Relaxed point defects in Li5TaO5 (C2/m)

Each is one defect in a periodic cell, named by the atoms that it adds and removes. Nearby atoms may have rearranged, and its site needn't be the most stable one. Unless it was free, the lattice is the bulk crystal's, which may come from another functional.

Sn in place of one Ta atom (Li40O40SnTa7, charge -1), loosely relaxed in r2SCAN:
88
Lattice="9.7086 0 0.0067 1.8551 7.9852 -5.4887 -1.8551 7.9852 5.4887" pbc="T T T"
Li 11.526 7.984 -5.46
Li 4.341 7.983 -4.655
O 9.672 7.984 -4.54
O 7.52 5.972 -3.688
O 2.707 7.984 -3.737
O 7.521 9.995 -3.69
Li 3.033 6.007 -3.524
Li 7.936 7.984 -3.501
Li 3.035 9.959 -3.525
Ta 10.636 4.013 -2.74
O 10.633 5.945 -2.746
Ta 5.784 5.988 -2.745
O 5.782 7.983 -2.745
Sn 10.639 7.985 -2.749
Ta 5.785 9.978 -2.747
O 10.632 10.03 -2.739
Ta 0.928 11.957 -2.746
Li 3.654 3.99 -1.983
Li 8.533 6.008 -1.968
Li 3.628 7.984 -1.989
Li 8.534 9.958 -1.968
Li 3.654 11.977 -1.983
O 8.893 3.966 -1.785
O 4.046 5.974 -1.801
O 8.864 7.981 -1.754
O 4.045 9.994 -1.8
O 8.885 12.001 -1.781
O 6.706 2.006 -0.997
O 1.864 3.965 -0.997
O 6.698 5.984 -0.99
O 1.889 7.981 -0.953
O 6.698 9.982 -0.991
O 1.868 12.003 -0.992
O 6.706 13.962 -0.996
Li 2.352 6.013 -0.854
Li 2.35 9.952 -0.854
Li 2.356 1.99 -0.849
Li 7.219 3.992 -0.839
Li 7.231 7.983 -0.834
Li 7.214 11.975 -0.834
Li 2.356 13.978 -0.848
Li 4.862 1.997 0.002
Li 0.001 3.991 -0.004
Li 4.851 5.985 -0.004
Li 0.035 7.982 -0.025
Li 4.849 9.981 -0.003
Li 0 11.977 -0.004
Li 4.861 13.971 0.004
Li 2.496 3.99 0.835
Li 7.356 5.993 0.85
Li 2.49 7.984 0.836
Li 7.354 9.974 0.848
Li 2.491 11.977 0.841
Li 7.362 1.97 0.854
Li 7.361 13.998 0.856
O 3.012 2 0.991
O 7.845 4.019 0.994
O 3.003 5.977 0.995
O 7.836 7.984 1.011
O 3.003 9.989 0.996
O 7.846 11.946 0.998
O 3.011 13.967 0.991
O 0.824 4.014 1.781
O 5.668 5.993 1.794
O 0.818 7.983 1.793
O 5.668 9.973 1.794
O 0.816 11.953 1.785
Li 6.056 3.993 1.982
Li 1.186 5.992 1.971
Li 6.054 7.984 1.982
Li 1.185 9.976 1.971
Li 6.056 11.974 1.983
O 3.928 3.993 2.746
O -0.925 5.992 2.741
Ta 3.928 5.983 2.746
Ta -0.926 7.98 2.743
O 3.925 7.982 2.743
O -0.924 9.974 2.742
Ta 3.927 9.986 2.747
O 3.928 11.976 2.743
Li 6.669 5.992 3.519
Li 1.802 7.983 3.508
Li 6.669 9.976 3.519
O 2.188 5.992 3.695
O 7.038 7.985 3.696
O 2.187 9.975 3.694
O 0.02 7.984 4.479
Li 5.363 7.985 4.65

Sn in place of one Ta atom (Li40O40SnTa7, charge +1), loosely relaxed in r2SCAN:
88
Lattice="9.7086 0 0.0067 1.8551 7.9852 -5.4887 -1.8551 7.9852 5.4887" pbc="T T T"
Li 4.289 7.955 -4.684
O 9.638 7.905 -4.633
O 7.502 5.932 -3.695
O 7.538 9.95 -3.69
O 2.64 7.987 -3.644
Li 7.817 7.927 -3.503
Li 3.072 9.922 -3.463
Li 3.053 5.999 -3.441
Sn 10.507 7.851 -2.856
Ta 0.968 3.996 -2.686
Ta 5.79 5.958 -2.716
Ta 5.818 9.973 -2.739
O 5.84 7.965 -2.619
O 0.873 9.932 -2.468
O 1.129 5.946 -2.341
Li 3.853 7.995 -2.086
Li 3.713 3.897 -1.983
Li 3.726 12.012 -2.032
Li 8.481 5.93 -1.882
Li 8.54 9.95 -1.945
O 4.044 6.023 -1.76
O 8.784 7.852 -1.83
O 4.089 9.966 -1.761
O 8.932 12.038 -1.76
O 8.927 3.954 -1.746
O 1.219 9.198 -1.163
O 6.669 13.922 -1.051
O 6.714 1.979 -1.014
O 1.925 3.813 -0.955
O 6.713 5.873 -0.967
O 6.757 10.065 -0.993
O 1.915 12.073 -0.988
Li 7.136 7.963 -0.899
Li 2.398 1.926 -0.829
Li 7.262 3.922 -0.77
Li 2.407 5.695 -0.842
Li 7.278 11.995 -0.798
Li 2.405 14 -0.82
Li 2.58 10.294 -0.727
Li 9.491 8.158 -0.055
Li 4.841 1.926 -0.004
Li 0.034 3.839 0.043
Li 4.878 5.957 -0.013
Li 4.95 9.998 0.009
Li 0.032 11.998 0.039
Li 4.821 13.964 -0.019
Li 7.242 13.971 0.736
Li 7.286 1.887 0.775
Li 7.355 6.045 0.848
Li 2.527 3.868 0.896
O 2.956 6.043 0.937
Li 7.372 10.007 0.866
Li 2.525 12.055 0.925
O 3.016 1.867 1.018
O 7.788 8.014 0.955
O 3.034 9.953 0.995
O 2.996 14.025 1.022
O 7.917 3.742 1.077
Li 2.614 8.008 1.058
O 7.901 12.111 1.062
O 0.79 7.997 1.685
O 0.827 3.911 1.823
O 5.67 5.933 1.768
O 5.692 10.029 1.803
O 0.837 11.981 1.821
Li 1.179 6.005 1.889
Li 6.02 7.989 1.945
Li 1.204 9.979 1.898
Li 6.099 3.941 1.972
Li 6.108 11.986 1.993
O 3.845 3.976 2.617
O 8.775 6.001 2.576
Ta 3.917 5.965 2.688
O 3.976 7.967 2.673
Ta 8.766 8.036 2.684
Ta 3.942 9.977 2.74
O 8.759 9.981 2.673
O 3.819 11.961 2.728
Ta -0.899 4.106 2.78
Li 6.619 5.988 3.5
Li 1.771 7.964 3.495
Li 6.671 9.976 3.509
O 2.178 6.011 3.645
O 7.038 7.956 3.635
O 2.197 9.897 3.677
O -0.03 7.946 4.434
Li 5.327 7.955 4.546
Li 7.824 7.949 5.441

Sn in place of one Ta atom (Li40O40SnTa7, atomic moments summing to 0.9 μB), loosely relaxed in r2SCAN:
88
Lattice="9.7086 0 0.0067 1.8551 7.9852 -5.4887 -1.8551 7.9852 5.4887" pbc="T T T"
Li 4.36 7.983 -4.65
O 9.665 7.98 -4.534
O 7.525 5.976 -3.695
O 2.703 7.985 -3.728
O 7.519 9.991 -3.69
Li 3.036 5.997 -3.526
Li 7.899 7.985 -3.502
Li 3.035 9.971 -3.521
O 10.63 5.939 -2.754
Ta 5.785 5.988 -2.746
Sn 0.929 7.984 -2.747
O 5.783 7.984 -2.746
O 0.932 10.03 -2.738
Ta 5.781 9.98 -2.744
Ta 0.931 11.971 -2.745
Li 3.661 3.987 -1.984
Li 8.531 5.996 -1.969
Li 3.666 7.982 -1.988
Li 8.531 9.97 -1.964
Li 3.66 11.981 -1.984
O 8.895 3.969 -1.784
O 4.046 5.977 -1.799
O 8.861 7.982 -1.761
O 4.041 9.99 -1.794
O 8.894 11.998 -1.784
O 6.713 1.997 -0.986
O 1.867 3.975 -1.001
O 6.708 5.985 -0.994
O 1.901 7.987 -0.955
O 6.705 9.985 -0.992
O 1.867 11.998 -0.996
O 6.704 13.962 -1
Li 2.361 5.994 -0.858
Li 2.359 1.991 -0.847
Li 7.219 3.99 -0.839
Li 7.206 7.984 -0.838
Li 2.36 9.976 -0.84
Li 7.217 11.974 -0.843
Li 2.36 13.977 -0.849
Li 4.857 1.997 0.003
Li 0.001 3.991 -0.004
Li 4.855 5.986 -0.003
Li 0.017 7.992 -0.01
Li 4.855 9.983 0.001
Li 0.001 11.976 -0.003
Li 4.856 13.968 -0.002
Li 9.693 15.96 0.01
Li 2.491 3.992 0.839
Li 7.352 5.991 0.847
Li 7.35 9.975 0.848
Li 2.493 11.978 0.842
Li 7.352 13.976 0.841
Li 7.351 1.989 0.86
Li 2.511 7.993 0.864
O 3.002 1.998 0.993
O 7.844 4.009 1.001
O 2.998 5.985 0.987
O 7.84 7.983 1.001
O 3.007 9.991 1
O 7.843 11.953 0.995
O 3.005 13.966 0.991
O 0.816 4.012 1.784
O 5.666 5.993 1.792
O 0.817 7.985 1.787
O 5.668 9.972 1.798
O 0.816 11.955 1.784
Li 6.049 3.996 1.984
Li 1.182 5.99 1.968
Li 6.048 7.983 1.979
Li 1.185 9.98 1.972
Li 6.051 11.971 1.984
O 3.925 3.996 2.739
O -0.926 5.998 2.742
Ta 3.927 5.989 2.743
Ta -0.926 7.983 2.741
O 3.927 7.984 2.745
O -0.926 9.968 2.741
Ta 3.929 9.978 2.746
O 3.931 11.971 2.75
Ta 8.779 11.982 2.744
Li 6.67 5.988 3.516
Li 1.808 7.984 3.509
Li 6.673 9.978 3.521
O 2.187 5.995 3.691
O 7.038 7.983 3.702
O 2.19 9.975 3.697
O 0.016 7.985 4.488
Li 5.344 7.974 4.625

Sn in place of one Ta atom (Li40O40SnTa7, charge +2, atomic moments summing to 0.9 μB), loosely relaxed in r2SCAN:
88
Lattice="9.7086 0 0.0067 1.8551 7.9852 -5.4887 -1.8551 7.9852 5.4887" pbc="T T T"
Li 4.304 7.956 -4.687
O 9.631 7.91 -4.643
O 7.512 5.957 -3.681
O 7.54 9.948 -3.687
O 2.646 7.986 -3.644
Li 7.805 7.943 -3.52
Li 3.093 9.921 -3.486
Li 3.047 5.987 -3.435
Sn 10.525 7.822 -2.89
Ta 0.963 4.005 -2.687
Ta 5.789 5.96 -2.697
Ta 5.814 9.977 -2.74
O 5.846 7.961 -2.613
O 0.898 9.917 -2.473
O 1.12 5.961 -2.331
Li 3.866 7.992 -2.085
Li 3.715 3.897 -1.979
Li 3.729 12.012 -2.029
Li 8.499 5.918 -1.859
Li 8.518 9.968 -1.94
O 4.046 6.022 -1.759
O 8.815 7.87 -1.824
O 4.076 9.955 -1.762
O 8.93 12.02 -1.765
O 8.925 3.953 -1.75
O 1.183 9.212 -1.188
O 6.669 13.92 -1.052
O 6.713 1.978 -1.011
O 1.918 3.813 -0.952
O 6.727 5.872 -0.964
O 6.753 10.058 -0.992
O 1.906 12.076 -0.988
Li 7.13 7.975 -0.893
Li 2.394 1.927 -0.831
Li 7.262 3.916 -0.768
Li 2.4 5.696 -0.84
Li 7.265 11.99 -0.799
Li 2.408 13.999 -0.821
Li 2.575 10.309 -0.724
Li 4.835 1.932 -0.002
Li 0.033 3.831 0.04
Li 4.875 5.95 -0.007
Li 9.485 8.126 -0.014
Li 4.947 9.991 0.008
Li 0.027 12.002 0.042
Li 4.833 13.97 -0.029
Li 7.244 13.967 0.73
Li 7.287 1.89 0.77
Li 2.531 3.869 0.894
O 2.957 6.036 0.937
Li 7.359 6.035 0.858
Li 7.369 10.011 0.865
Li 2.52 12.057 0.925
O 3.017 1.866 1.017
O 7.79 8.011 0.951
O 3.027 9.957 0.988
O 3.012 14.021 1.026
O 7.921 3.737 1.081
Li 2.619 8.002 1.063
O 7.9 12.114 1.063
O 0.792 8.001 1.684
O 0.821 3.897 1.825
O 5.668 5.932 1.767
O 5.686 10.023 1.802
O 0.831 11.987 1.828
Li 1.179 6.013 1.888
Li 6.019 7.986 1.937
Li 1.203 9.986 1.903
Li 6.088 3.94 1.965
Li 6.092 11.986 1.991
O 3.843 3.972 2.626
O 8.778 6.004 2.573
Ta 3.918 5.955 2.687
O 3.969 7.963 2.673
Ta 8.766 8.044 2.689
Ta 3.943 9.974 2.748
O 8.758 9.994 2.669
O 3.835 11.968 2.726
Ta -0.903 4.119 2.782
Li 6.617 5.99 3.5
Li 1.78 7.969 3.498
Li 6.669 9.974 3.508
O 2.179 6.012 3.643
O 7.039 7.956 3.629
O 2.195 9.904 3.676
O -0.03 7.944 4.433
Li 5.324 7.953 4.536
Li 7.836 7.951 5.424
